Relaxed point defects in GeSnO4 (P2/c)

Each is one defect in a periodic cell, named by the atoms that it adds and removes. Nearby atoms may have rearranged, and its site needn't be the most stable one. Unless it was free, the lattice is the bulk crystal's, which may come from another functional.

O in place of one Ge atom (Ge15O65Sn16, charge -4), loosely relaxed in r2SCAN:
96
Lattice="9.1061 -5.5155 -0.1601 -9.1061 -5.5155 0.1601 0.2648 -5.5155 -9.9782" pbc="T T T"
O 3.748 -11.542 -9.757
O -0.737 -11.539 -9.645
O 3.595 -8.87 -9.576
O -0.929 -14.265 -9.458
O -5.218 -11.581 -9.544
O -0.882 -8.874 -9.468
O -5.409 -8.903 -9.436
Ge 4.72 -10.121 -8.825
Sn 2.396 -7.138 -8.808
Sn 2.533 -12.838 -8.729
Sn -2.105 -12.741 -8.723
Ge -4.282 -10.118 -8.659
Ge 0.245 -10.139 -8.73
Sn -1.852 -7.064 -8.602
O 8.106 -9.747 -8.514
O 5.776 -8.802 -8.068
O 1.469 -14.31 -7.983
O 5.659 -11.57 -7.986
O 1.424 -8.911 -8.016
O -3.143 -8.87 -7.923
O 1.233 -11.524 -7.83
O -3.311 -11.5 -7.719
O 1.203 -6.094 -7.674
O -0.808 -10.492 -7.177
O 3.725 -10.446 -7.235
O -5.319 -10.458 -7.071
O 3.551 -7.564 -7.103
O -1.026 -13.042 -6.994
O -0.822 -7.869 -7.018
O -5.463 -7.571 -6.856
O -1.279 -5.607 -6.757
Sn 7.132 -9.31 -6.596
Ge 0.19 -11.867 -6.284
Sn 2.471 -9.178 -6.306
Ge 4.719 -6.367 -6.333
Sn -6.727 -9.271 -6.196
Sn -2.115 -9.247 -6.234
Ge 0.197 -6.45 -6.217
Ge -4.337 -6.323 -6.162
O 5.863 -7.63 -5.624
O 1.307 -13.123 -5.497
O 1.163 -10.454 -5.372
O 5.691 -10.425 -5.439
O 1.348 -7.664 -5.412
O -3.171 -7.592 -5.409
O 1.098 -4.967 -5.315
O -3.402 -10.485 -5.234
O -0.863 -11.586 -4.709
O 3.682 -6.082 -4.733
O 3.523 -8.924 -4.569
O -5.404 -6.069 -4.574
O -1.06 -3.482 -4.582
O -5.604 -8.967 -4.451
O -1.055 -8.969 -4.503
O -0.743 -6.227 -4.448
Sn 6.946 -7.362 -3.954
Ge 4.689 -10.184 -3.85
Ge 0.139 -10.201 -3.796
Ge -4.441 -10.207 -3.66
Sn -2.159 -7.373 -3.651
Sn -6.705 -7.339 -3.667
Sn 2.396 -7.318 -3.731
Ge 0.081 -4.698 -3.733
O 5.825 -8.935 -3.078
O 1.272 -8.94 -3.003
O 1.268 -3.437 -3.021
O 1.09 -11.62 -2.934
O -3.28 -8.975 -2.873
O 5.65 -6.1 -2.914
O -3.46 -6.083 -2.77
O 1.144 -6.038 -2.758
O -0.886 -10.465 -2.253
O 3.618 -4.981 -2.26
O 3.468 -7.646 -2.055
O -5.452 -4.944 -2.097
O -0.937 -4.944 -2.131
O -1.063 -2.139 -2.127
O -1.094 -7.651 -1.934
O -5.672 -7.608 -1.936
Ge 4.606 -6.383 -1.3
Sn 2.313 -3.726 -1.292
Ge 0.069 -0.824 -1.278
Sn 2.272 -9.287 -1.246
Ge 0.048 -6.358 -1.224
Ge -4.51 -6.338 -1.186
Sn -2.217 -3.619 -1.174
Sn -2.161 -9.36 -1.15
O -3.379 -7.594 -0.47
O 1.216 -7.601 -0.512
O 5.74 -7.589 -0.513
O 1.148 -2.169 -0.533
O 5.482 -4.906 -0.425
O -7.919 -5.161 -0.282
O 1.01 -4.952 -0.332
O -3.498 -4.938 -0.263
O 7.903 -6.063 -0.194

O in place of one Ge atom (Ge15O65Sn16, charge +1, atomic moments summing to 0.8 μB), loosely relaxed in r2SCAN:
96
Lattice="9.1061 -5.5155 -0.1601 -9.1061 -5.5155 0.1601 0.2648 -5.5155 -9.9782" pbc="T T T"
O 3.864 -11.52 -9.786
O -5.271 -11.597 -9.557
O -0.742 -11.588 -9.643
O 3.673 -8.917 -9.562
O -0.67 -6.161 -9.64
O -0.932 -8.957 -9.468
O -0.654 -14.302 -9.416
O -5.55 -8.912 -9.36
Sn 2.564 -12.679 -8.84
Ge 4.828 -10.155 -8.814
Sn 2.485 -7.307 -8.787
O 0.233 -15.078 -8.73
Ge 0.227 -10.184 -8.732
Sn -2.018 -7.296 -8.67
Sn -2.1 -12.688 -8.623
Ge -4.365 -10.152 -8.648
O 6.011 -8.915 -8.104
O 1.114 -14.302 -8.048
O 1.391 -8.959 -8
O 5.717 -11.606 -7.914
O -3.209 -8.917 -7.903
O 1.203 -11.586 -7.82
O 1.145 -6.159 -7.822
O -3.407 -11.526 -7.687
O 3.74 -10.486 -7.255
O -0.841 -10.517 -7.168
O -5.466 -10.492 -7.095
O 3.569 -7.629 -7.076
O -0.994 -13.137 -6.98
O -0.996 -7.694 -6.969
O -0.993 -5.11 -7.04
O -5.608 -7.636 -6.942
Sn 6.993 -9.263 -6.336
Sn 2.431 -9.24 -6.284
Ge 0.113 -6.372 -6.261
Ge 4.675 -6.376 -6.29
Ge 0.159 -11.874 -6.233
Sn -2.134 -9.261 -6.201
Ge -4.404 -6.368 -6.16
Sn -6.673 -9.247 -6.086
O 5.864 -7.624 -5.578
O 1.305 -13.16 -5.512
O 1.3 -7.618 -5.497
O 5.668 -10.49 -5.395
O -3.261 -7.625 -5.417
O 1.113 -4.962 -5.36
O -3.457 -10.479 -5.255
O 1.128 -10.488 -5.334
O -0.893 -11.581 -4.663
O 3.654 -6.063 -4.727
O 3.496 -8.934 -4.575
O -5.446 -6.079 -4.589
O -0.85 -6.107 -4.603
O -1.077 -8.955 -4.479
O -1.043 -3.42 -4.473
O -5.598 -8.927 -4.409
Sn 6.94 -7.329 -3.867
Ge 4.65 -10.19 -3.826
Sn 2.359 -7.323 -3.791
Ge -4.452 -10.184 -3.666
Ge 0.098 -10.196 -3.745
Sn -2.185 -7.318 -3.706
Ge 0.101 -4.682 -3.737
Sn -6.723 -7.32 -3.618
O 5.802 -8.936 -3.073
O 1.241 -8.933 -3.01
O 1.274 -3.439 -3.002
O 1.048 -11.622 -2.868
O -3.309 -8.926 -2.918
O 5.657 -6.061 -2.922
O 1.095 -6.064 -2.815
O -3.467 -6.077 -2.738
O 3.659 -4.961 -2.237
O -0.907 -10.475 -2.114
O 3.445 -7.613 -2.079
O -5.476 -4.973 -2.094
O -0.932 -4.973 -2.148
O -1.109 -7.644 -1.97
O -1.111 -2.114 -2
O -5.648 -7.624 -1.907
Ge 4.636 -6.37 -1.359
Sn 2.331 -9.236 -1.32
Ge 0.037 -6.36 -1.251
Sn 2.335 -3.751 -1.285
Sn -2.238 -9.244 -1.239
Ge -4.505 -6.366 -1.168
Sn -2.24 -3.727 -1.203
Ge 0.061 -0.879 -1.231
O 5.738 -7.625 -0.569
O 1.193 -7.624 -0.504
O 1.197 -2.171 -0.519
O -3.305 -7.633 -0.384
O 5.663 -4.974 -0.393
O -7.905 -5.124 -0.285
O 1.036 -5.002 -0.316
O -3.55 -4.969 -0.232

O in place of one Ge atom (Ge15O65Sn16, charge -1, atomic moments summing to 0.9 μB), loosely relaxed in r2SCAN:
96
Lattice="9.1061 -5.5155 -0.1601 -9.1061 -5.5155 0.1601 0.2648 -5.5155 -9.9782" pbc="T T T"
O 8.248 -11.532 -9.991
O 3.802 -11.521 -9.778
O -0.746 -11.576 -9.634
O -5.216 -11.617 -9.537
O -0.916 -8.916 -9.473
O 3.636 -8.895 -9.531
O -0.693 -14.275 -9.446
O -5.531 -8.933 -9.371
Sn 2.544 -12.737 -8.828
Ge 4.777 -10.148 -8.805
Sn 2.427 -7.19 -8.766
O 0.238 -15.118 -8.735
Ge 0.23 -10.162 -8.733
Ge -4.317 -10.148 -8.659
Sn -1.962 -7.186 -8.698
Sn -2.081 -12.737 -8.635
O 5.99 -8.933 -8.092
O 1.151 -14.275 -8.018
O 1.379 -8.918 -7.991
O 5.677 -11.618 -7.928
O -3.174 -8.894 -7.934
O 1.207 -11.578 -7.83
O -3.341 -11.521 -7.686
O 1.317 -6.019 -7.64
O -0.821 -10.502 -7.171
O 3.717 -10.486 -7.24
O -5.356 -10.451 -7.077
O 3.601 -7.623 -7.089
O -1.004 -13.137 -6.967
O -0.959 -7.679 -6.998
O -1.012 -5.142 -7.042
O -5.612 -7.651 -6.928
Ge 0.171 -11.883 -6.252
Sn 6.997 -9.279 -6.339
Sn 2.442 -9.203 -6.29
Ge 0.159 -6.354 -6.271
Ge 4.703 -6.37 -6.303
Sn -2.126 -9.242 -6.234
Ge -4.415 -6.383 -6.164
Sn -6.721 -9.319 -6.139
O 5.864 -7.632 -5.572
O 1.302 -13.176 -5.525
O 1.3 -7.64 -5.457
O 1.148 -10.491 -5.357
O 5.656 -10.495 -5.402
O -3.255 -7.634 -5.42
O 1.097 -4.957 -5.287
O -3.418 -10.487 -5.236
O -0.88 -11.595 -4.686
O 3.665 -6.075 -4.734
O 3.502 -8.946 -4.567
O -5.442 -6.105 -4.579
O -0.863 -6.119 -4.591
O -1.066 -8.962 -4.509
O -1.054 -3.432 -4.469
O -5.614 -8.953 -4.438
Sn 6.939 -7.325 -3.874
Ge 0.117 -10.21 -3.777
Ge 4.652 -10.21 -3.823
Sn 2.366 -7.322 -3.773
Ge -4.453 -10.185 -3.663
Sn -2.173 -7.357 -3.695
Ge 0.08 -4.696 -3.708
Sn -6.737 -7.357 -3.632
O 5.802 -8.947 -3.078
O 1.251 -8.946 -3.017
O 1.263 -3.447 -2.978
O 1.061 -11.635 -2.894
O -3.293 -8.955 -2.886
O 5.64 -6.075 -2.913
O 1.078 -6.079 -2.799
O -3.467 -6.106 -2.747
O 3.615 -4.972 -2.252
O -0.899 -10.474 -2.201
O 3.44 -7.631 -2.073
O -5.46 -4.98 -2.085
O -0.952 -4.975 -2.129
O -1.105 -7.661 -1.961
O -1.102 -2.127 -2.03
O -5.654 -7.633 -1.907
Sn 2.308 -9.277 -1.307
Ge 4.602 -6.368 -1.344
Sn 2.325 -3.728 -1.253
Sn -2.184 -9.322 -1.183
Ge -4.493 -6.383 -1.163
Ge 0.026 -6.37 -1.235
Sn -2.245 -3.687 -1.193
Ge 0.038 -0.842 -1.218
O 5.703 -7.621 -0.556
O 1.201 -7.622 -0.517
O 1.158 -2.164 -0.49
O -3.296 -7.651 -0.398
O 5.549 -4.933 -0.41
O -7.898 -5.142 -0.285
O 1.017 -4.986 -0.316
O -3.523 -4.969 -0.247

O in place of one Ge atom (Ge15O65Sn16, charge -3, atomic moments summing to 0.9 μB), loosely relaxed in r2SCAN:
96
Lattice="9.1061 -5.5155 -0.1601 -9.1061 -5.5155 0.1601 0.2648 -5.5155 -9.9782" pbc="T T T"
O 8.165 -11.579 -10.083
O 3.759 -11.543 -9.755
O -0.889 -14.231 -9.597
O -0.738 -11.557 -9.642
O -5.217 -11.602 -9.541
O -0.905 -8.907 -9.472
O 3.625 -8.884 -9.542
O -5.415 -8.914 -9.435
Ge 4.75 -10.154 -8.813
Sn 2.401 -7.144 -8.787
Sn -2.091 -12.752 -8.707
Sn 2.545 -12.823 -8.75
Ge 0.244 -10.156 -8.733
Ge -4.296 -10.146 -8.66
Sn -1.938 -7.174 -8.66
O -0.402 -15.073 -8.606
O 5.975 -8.932 -8.107
O 1.5 -14.304 -7.984
O 5.669 -11.608 -7.961
O 1.394 -8.904 -8.007
O -3.147 -8.901 -7.923
O 1.23 -11.536 -7.825
O -3.315 -11.535 -7.712
O 1.265 -6.052 -7.642
O -0.812 -10.491 -7.172
O 3.747 -10.436 -7.222
O -5.314 -10.461 -7.069
O 3.594 -7.603 -7.108
O -1.016 -13.101 -6.992
O -0.909 -7.755 -6.997
O -5.487 -7.585 -6.863
O -1.143 -5.324 -6.94
Sn 7.056 -9.272 -6.397
Ge 0.184 -11.878 -6.276
Sn 2.447 -9.18 -6.305
Ge 4.714 -6.368 -6.324
Sn -6.719 -9.285 -6.175
Sn -2.115 -9.249 -6.22
Ge 0.161 -6.373 -6.247
Ge -4.365 -6.342 -6.154
O 5.867 -7.635 -5.591
O 1.298 -13.132 -5.494
O 1.155 -10.465 -5.365
O 5.681 -10.46 -5.399
O -3.198 -7.603 -5.414
O 1.313 -7.644 -5.437
O 1.105 -4.953 -5.291
O -3.406 -10.494 -5.232
O -0.88 -11.585 -4.707
O 3.675 -6.094 -4.735
O 3.506 -8.931 -4.573
O -5.419 -6.08 -4.564
O -1.06 -8.961 -4.497
O -0.814 -6.148 -4.537
O -1.048 -3.436 -4.49
O -5.617 -8.961 -4.445
Sn 6.941 -7.321 -3.895
Ge 0.127 -10.21 -3.787
Ge 4.655 -10.189 -3.825
Sn 2.371 -7.328 -3.752
Ge -4.471 -10.203 -3.673
Sn -2.165 -7.338 -3.686
Ge 0.096 -4.693 -3.716
Sn -6.726 -7.344 -3.648
O 5.807 -8.932 -3.078
O 1.256 -8.95 -3.006
O 1.269 -3.44 -2.987
O 1.064 -11.63 -2.915
O -3.316 -8.949 -2.918
O 5.636 -6.077 -2.906
O -3.47 -6.083 -2.758
O 1.103 -6.067 -2.784
O 3.602 -4.979 -2.257
O -0.914 -10.481 -2.239
O 3.443 -7.643 -2.07
O -5.466 -4.955 -2.082
O -0.945 -4.962 -2.136
O -1.084 -2.134 -2.069
O -1.116 -7.641 -1.973
O -5.673 -7.616 -1.92
Sn 2.265 -9.288 -1.254
Ge 4.579 -6.387 -1.316
Sn 2.32 -3.723 -1.261
Sn -2.231 -9.346 -1.236
Ge -4.509 -6.356 -1.177
Ge 0.039 -6.371 -1.23
Sn -2.233 -3.665 -1.191
Ge 0.043 -0.822 -1.229
O -3.365 -7.627 -0.456
O 1.206 -7.607 -0.512
O 5.711 -7.62 -0.546
O 1.147 -2.17 -0.504
O 5.494 -4.928 -0.432
O -7.929 -5.156 -0.272
O -3.5 -4.97 -0.255
O 1.007 -4.96 -0.332

O in place of one Sn atom (Ge16O65Sn15, charge +2, atomic moments summing to 1.6 μB), loosely relaxed in r2SCAN:
96
Lattice="9.1061 -5.5155 -0.1601 -9.1061 -5.5155 0.1601 0.2648 -5.5155 -9.9782" pbc="T T T"
O -0.797 -6.08 -9.672
O -5.268 -11.628 -9.554
O -0.694 -11.562 -9.633
O 3.62 -8.938 -9.554
O -0.967 -14.488 -9.491
O 3.464 -11.554 -9.51
O -0.944 -8.894 -9.5
O -5.48 -8.988 -9.282
Ge 0.2 -15.756 -8.76
O 2.535 -12.294 -8.796
Ge 0.25 -10.094 -8.846
Sn 2.509 -7.308 -8.771
Sn -2.009 -12.821 -8.71
Ge 4.753 -10.107 -8.705
Sn -2.085 -7.298 -8.671
Ge -4.287 -10.243 -8.624
O 1.4 -14.503 -8.11
O 1.633 -11.579 -8.097
O 1.396 -8.949 -7.99
O 5.952 -8.901 -8.046
O 5.718 -11.557 -7.899
O -3.119 -8.976 -7.895
O 1.18 -6.112 -7.829
O -3.29 -11.597 -7.709
O -0.626 -10.556 -7.208
O -0.833 -4.991 -7.171
O -5.344 -10.522 -7.067
O 3.764 -10.449 -7.134
O 3.572 -7.634 -7.06
O -0.902 -13.163 -7.017
O -0.978 -7.647 -6.993
O -5.335 -7.704 -6.844
Sn 7.018 -9.247 -6.354
Ge 4.727 -6.388 -6.305
Sn -2.053 -9.278 -6.201
Sn -6.678 -9.242 -6.23
Sn 2.427 -9.208 -6.238
Ge 0.164 -6.372 -6.242
Ge 0.096 -11.911 -6.114
Ge -4.331 -6.311 -6.094
O 1.374 -13.094 -5.591
O 5.898 -7.628 -5.58
O 1.304 -7.62 -5.466
O 5.721 -10.463 -5.357
O -3.208 -7.623 -5.417
O 1.138 -4.949 -5.369
O -3.4 -10.486 -5.251
O 1.148 -10.504 -5.309
O -0.88 -6.058 -4.675
O 3.697 -6.094 -4.716
O -0.919 -11.563 -4.637
O -5.415 -6.052 -4.55
O -5.625 -8.936 -4.474
O -1.029 -8.934 -4.484
O 3.492 -8.916 -4.528
O -1.019 -3.383 -4.51
Sn 6.921 -7.334 -3.86
Ge 4.631 -10.177 -3.783
Sn 2.364 -7.311 -3.752
Ge 0.113 -4.66 -3.781
Ge -4.474 -10.17 -3.704
Ge 0.117 -10.167 -3.697
Sn -6.72 -7.315 -3.653
Sn -2.178 -7.303 -3.701
O 5.763 -8.9 -3.056
O 1.255 -3.4 -3.037
O -3.328 -8.934 -2.922
O 1.268 -8.936 -2.934
O 1.056 -6.051 -2.855
O 5.658 -6.049 -2.917
O 1.053 -11.61 -2.85
O -3.479 -6.059 -2.731
O 3.595 -4.987 -2.257
O -0.956 -10.486 -2.154
O -0.977 -4.948 -2.205
O -1.148 -7.623 -1.986
O 3.375 -7.585 -1.982
O -5.497 -4.951 -2.036
O -1.151 -2.111 -1.985
O -5.662 -7.621 -1.938
Ge 4.634 -6.391 -1.432
Ge -0.027 -6.312 -1.31
Sn 2.321 -3.694 -1.325
Ge 0.024 -0.873 -1.26
Sn -2.304 -9.281 -1.204
Sn 2.32 -9.241 -1.179
Ge -4.52 -6.373 -1.164
Sn -2.274 -3.724 -1.213
O 0.988 -7.697 -0.563
O 5.648 -7.645 -0.544
O 1.176 -2.119 -0.502
O -3.375 -7.645 -0.414
O 5.389 -5.032 -0.361
O 0.978 -4.928 -0.431
O 0.989 -10.521 -0.341
O -3.52 -4.993 -0.235

O in place of one Sn atom (Ge16O65Sn15, charge -2), loosely relaxed in r2SCAN:
96
Lattice="9.1061 -5.5155 -0.1601 -9.1061 -5.5155 0.1601 0.2648 -5.5155 -9.9782" pbc="T T T"
O 3.812 -11.417 -9.907
O -0.734 -6.114 -9.653
O -5.264 -11.622 -9.557
O -0.701 -11.607 -9.6
O 3.657 -8.865 -9.567
O -0.957 -14.475 -9.506
O -0.92 -8.943 -9.474
O -5.356 -8.943 -9.33
Ge 4.758 -10.214 -8.888
Ge 0.199 -15.733 -8.752
Ge 0.258 -10.189 -8.781
Sn 2.503 -7.299 -8.791
Sn -2.041 -12.859 -8.714
Ge -4.307 -10.194 -8.669
Sn -2.061 -7.323 -8.694
O 2.548 -12.409 -8.114
O 5.932 -8.953 -8.09
O 1.212 -14.525 -7.971
O 1.392 -8.952 -8.006
O 5.711 -11.616 -7.933
O -3.131 -8.959 -7.884
O 1.181 -6.13 -7.806
O -3.322 -11.597 -7.736
O 1.388 -11.559 -7.617
O -0.713 -10.522 -7.169
O 3.822 -10.374 -7.201
O -0.894 -5.052 -7.159
O 3.346 -12.947 -7.052
O -5.347 -10.48 -7.07
O 3.546 -7.611 -7.069
O -1.004 -13.137 -6.974
O -0.982 -7.66 -6.985
Sn 6.988 -9.249 -6.373
Sn -6.761 -9.26 -6.253
Sn 2.425 -9.251 -6.282
Ge 4.71 -6.374 -6.337
Ge 0.155 -11.927 -6.178
Sn -2.069 -9.278 -6.207
Ge 0.151 -6.383 -6.236
Ge -4.377 -6.262 -6.161
O 5.862 -7.632 -5.579
O 1.267 -13.188 -5.456
O -3.286 -7.614 -5.469
O 1.301 -7.645 -5.481
O 5.716 -10.481 -5.362
O -3.397 -10.497 -5.269
O 1.142 -10.486 -5.285
O 1.118 -4.991 -5.331
O 3.678 -6.092 -4.76
O -0.895 -11.574 -4.656
O -0.891 -6.088 -4.661
O 3.51 -8.927 -4.585
O -5.447 -6.056 -4.574
O -5.619 -8.932 -4.543
O -1.05 -8.935 -4.491
O -1.055 -3.428 -4.494
Sn 6.922 -7.315 -3.864
Ge 4.604 -10.175 -3.773
Sn 2.378 -7.338 -3.769
Ge -4.473 -10.182 -3.73
Ge 0.144 -10.171 -3.71
Sn -2.227 -7.295 -3.742
Ge 0.101 -4.688 -3.738
Sn -6.723 -7.36 -3.637
O 5.804 -8.933 -3.079
O -3.322 -8.921 -2.98
O 1.291 -8.946 -2.955
O 1.267 -3.448 -2.99
O 1.07 -11.63 -2.856
O 1.078 -6.073 -2.853
O 5.639 -6.055 -2.942
O -3.51 -6.063 -2.76
O 3.627 -4.929 -2.342
O -0.923 -10.487 -2.176
O -0.95 -4.991 -2.17
O 3.475 -7.602 -2.099
O -1.162 -7.604 -2.045
O -5.511 -4.917 -2.029
O -1.099 -2.115 -2.01
O -5.659 -7.627 -1.935
Sn -2.23 -9.222 -1.267
Ge 4.596 -6.332 -1.338
Sn 2.355 -3.78 -1.275
Ge 0.067 -0.855 -1.259
Ge 0.068 -6.415 -1.241
Ge -4.54 -6.342 -1.171
Sn -2.234 -3.732 -1.214
Sn 2.309 -9.065 -1.077
O 5.768 -7.615 -0.607
O -3.368 -7.615 -0.455
O 1.097 -7.616 -0.501
O 5.65 -4.949 -0.464
O 1.192 -2.129 -0.519
O 0.968 -4.929 -0.364
O 1.021 -10.516 -0.328
O -3.482 -5.01 -0.254

O in place of one Sn atom (Ge16O65Sn15, charge -4), loosely relaxed in r2SCAN:
96
Lattice="9.1061 -5.5155 -0.1601 -9.1061 -5.5155 0.1601 0.2648 -5.5155 -9.9782" pbc="T T T"
O 3.727 -11.318 -9.993
O -5.28 -11.636 -9.568
O -0.775 -11.594 -9.644
O -0.739 -6.116 -9.648
O -0.971 -14.482 -9.508
O -0.931 -8.947 -9.464
O 3.655 -8.853 -9.534
O -5.312 -9.005 -9.433
Ge 4.72 -10.249 -8.863
Sn 2.49 -7.292 -8.781
Ge 0.197 -15.72 -8.749
Sn -2.055 -12.858 -8.723
Ge -4.306 -10.212 -8.667
Ge 0.238 -10.238 -8.704
Sn -2.075 -7.337 -8.698
O 3.204 -12.745 -8.138
O 5.913 -8.961 -8.091
O 1.222 -14.497 -8.015
O 1.352 -8.878 -8.007
O 5.734 -11.599 -7.927
O -3.155 -8.954 -7.891
O 1.176 -6.102 -7.811
O -3.366 -11.625 -7.748
O 1.182 -11.438 -7.707
O 3.812 -10.413 -7.181
O -0.886 -5.016 -7.153
O -5.382 -10.497 -7.088
O -0.905 -10.46 -7.122
O 3.536 -7.623 -7.059
O -1.032 -13.126 -6.982
O -0.997 -7.616 -6.977
O -5.37 -7.682 -6.733
Sn 6.98 -9.228 -6.377
Ge 0.159 -11.848 -6.278
Sn 2.394 -9.283 -6.321
Sn -6.739 -9.163 -6.292
Ge 4.683 -6.371 -6.336
Sn -2.124 -9.211 -6.169
Ge 0.158 -6.353 -6.242
Ge -4.348 -6.287 -6.127
O 5.85 -7.621 -5.572
O 1.293 -13.117 -5.504
O 1.294 -7.63 -5.493
O 5.72 -10.466 -5.355
O -3.201 -7.577 -5.384
O 1.135 -4.945 -5.355
O -3.431 -10.481 -5.268
O 1.121 -10.454 -5.281
O 3.671 -6.105 -4.755
O -0.886 -11.578 -4.658
O -0.868 -6.068 -4.659
O 3.492 -8.935 -4.604
O -5.644 -8.95 -4.495
O -1.047 -8.925 -4.459
O -5.44 -6.052 -4.546
O -1.048 -3.417 -4.498
Sn 6.933 -7.308 -3.866
Ge 4.595 -10.169 -3.772
Sn 2.366 -7.35 -3.784
Ge -4.48 -10.176 -3.73
Ge 0.124 -10.187 -3.717
Sn -2.176 -7.273 -3.687
Ge 0.119 -4.679 -3.748
Sn -6.73 -7.367 -3.643
O 5.805 -8.931 -3.076
O 1.28 -8.956 -2.96
O -3.315 -8.924 -2.967
O 1.263 -3.444 -2.971
O 1.065 -11.634 -2.852
O 1.083 -6.072 -2.855
O 5.641 -6.056 -2.941
O -3.508 -6.062 -2.75
O 3.629 -4.929 -2.359
O -0.934 -10.499 -2.169
O -0.969 -5.004 -2.205
O 3.47 -7.604 -2.117
O -1.146 -7.619 -2.007
O -5.52 -4.925 -2.041
O -1.104 -2.122 -2.002
O -5.671 -7.641 -1.928
Sn -2.247 -9.24 -1.257
Ge 4.579 -6.331 -1.345
Ge 0.064 -0.864 -1.252
Ge -4.554 -6.352 -1.176
Ge 0.066 -6.395 -1.216
Sn -2.229 -3.752 -1.206
Sn 2.365 -3.825 -1.237
Sn 2.288 -9.067 -1.096
O 5.753 -7.612 -0.615
O -3.389 -7.636 -0.459
O 1.102 -7.606 -0.508
O 1.198 -2.125 -0.524
O 5.639 -4.97 -0.448
O 0.899 -4.891 -0.376
O 1.007 -10.514 -0.335
O -3.482 -5.034 -0.26

O in place of one Sn atom (Ge16O65Sn15, charge +3, atomic moments summing to 2.5 μB), loosely relaxed in r2SCAN:
96
Lattice="9.1061 -5.5155 -0.1601 -9.1061 -5.5155 0.1601 0.2648 -5.5155 -9.9782" pbc="T T T"
O -0.812 -6.074 -9.674
O -5.267 -11.639 -9.56
O -0.645 -11.586 -9.614
O 3.62 -8.949 -9.552
O -0.901 -14.451 -9.515
O 3.416 -11.603 -9.485
O -0.99 -8.894 -9.497
O -5.511 -9.014 -9.271
Ge 0.22 -10.051 -8.852
Ge 0.202 -15.77 -8.757
O 2.544 -12.315 -8.804
Sn 2.507 -7.314 -8.771
Sn -1.998 -12.813 -8.709
Ge 4.783 -10.06 -8.696
Sn -2.098 -7.288 -8.673
Ge -4.293 -10.258 -8.626
O 1.429 -14.524 -8.129
O 1.706 -11.622 -8.12
O 1.395 -8.96 -7.99
O 5.992 -8.894 -8.044
O 5.679 -11.569 -7.915
O -3.196 -8.932 -7.865
O 1.177 -6.122 -7.823
O -3.277 -11.588 -7.706
O -0.629 -10.557 -7.221
O 3.754 -10.447 -7.154
O -0.838 -4.998 -7.177
O -5.346 -10.538 -7.07
O 3.583 -7.643 -7.064
O -0.885 -13.163 -7.019
O -0.986 -7.649 -7.003
O -5.427 -7.631 -6.846
Sn 7.042 -9.243 -6.341
Ge 4.73 -6.39 -6.3
Sn -6.672 -9.278 -6.218
Sn -2.065 -9.27 -6.202
Sn 2.425 -9.203 -6.232
Ge 0.155 -6.381 -6.236
Ge 0.092 -11.907 -6.108
Ge -4.315 -6.312 -6.083
O 1.425 -13.072 -5.639
O 5.908 -7.627 -5.585
O 1.301 -7.623 -5.464
O 5.716 -10.446 -5.372
O -3.198 -7.617 -5.413
O 1.132 -4.954 -5.366
O 1.144 -10.508 -5.317
O -3.398 -10.488 -5.249
O -0.883 -6.053 -4.669
O 3.694 -6.098 -4.712
O -0.91 -11.566 -4.632
O -5.415 -6.054 -4.562
O -5.634 -8.944 -4.464
O -1.029 -8.938 -4.489
O 3.494 -8.913 -4.527
O -1.008 -3.371 -4.5
Sn 6.921 -7.327 -3.86
Ge 4.631 -10.178 -3.786
Ge 0.113 -4.66 -3.779
Ge -4.476 -10.164 -3.705
Ge 0.117 -10.165 -3.696
Sn -6.716 -7.318 -3.657
Sn -2.178 -7.308 -3.7
Sn 2.359 -7.313 -3.748
O 5.749 -8.888 -3.064
O 1.251 -3.398 -3.036
O 1.056 -11.615 -2.852
O -3.329 -8.939 -2.915
O 1.274 -8.943 -2.944
O 5.65 -6.052 -2.924
O 1.054 -6.051 -2.843
O -3.475 -6.055 -2.736
O -0.96 -10.49 -2.155
O 3.597 -4.994 -2.246
O -0.973 -4.93 -2.188
O -1.16 -7.616 -1.988
O -5.49 -4.959 -2.041
O -1.163 -2.111 -1.979
O -5.661 -7.625 -1.939
O 3.322 -7.563 -1.932
Ge 4.643 -6.387 -1.442
Ge -0.043 -6.311 -1.321
Sn 2.322 -3.688 -1.329
Ge 0.017 -0.877 -1.265
Sn -2.293 -9.274 -1.203
Sn 2.313 -9.288 -1.195
Ge -4.512 -6.385 -1.17
Sn -2.301 -3.723 -1.224
O 1.105 -7.616 -0.584
O 5.63 -7.646 -0.543
O 1.161 -2.13 -0.498
O -3.369 -7.649 -0.404
O 0.988 -4.923 -0.407
O 0.987 -10.539 -0.338
O 5.389 -5.034 -0.347
O -3.516 -5.002 -0.228
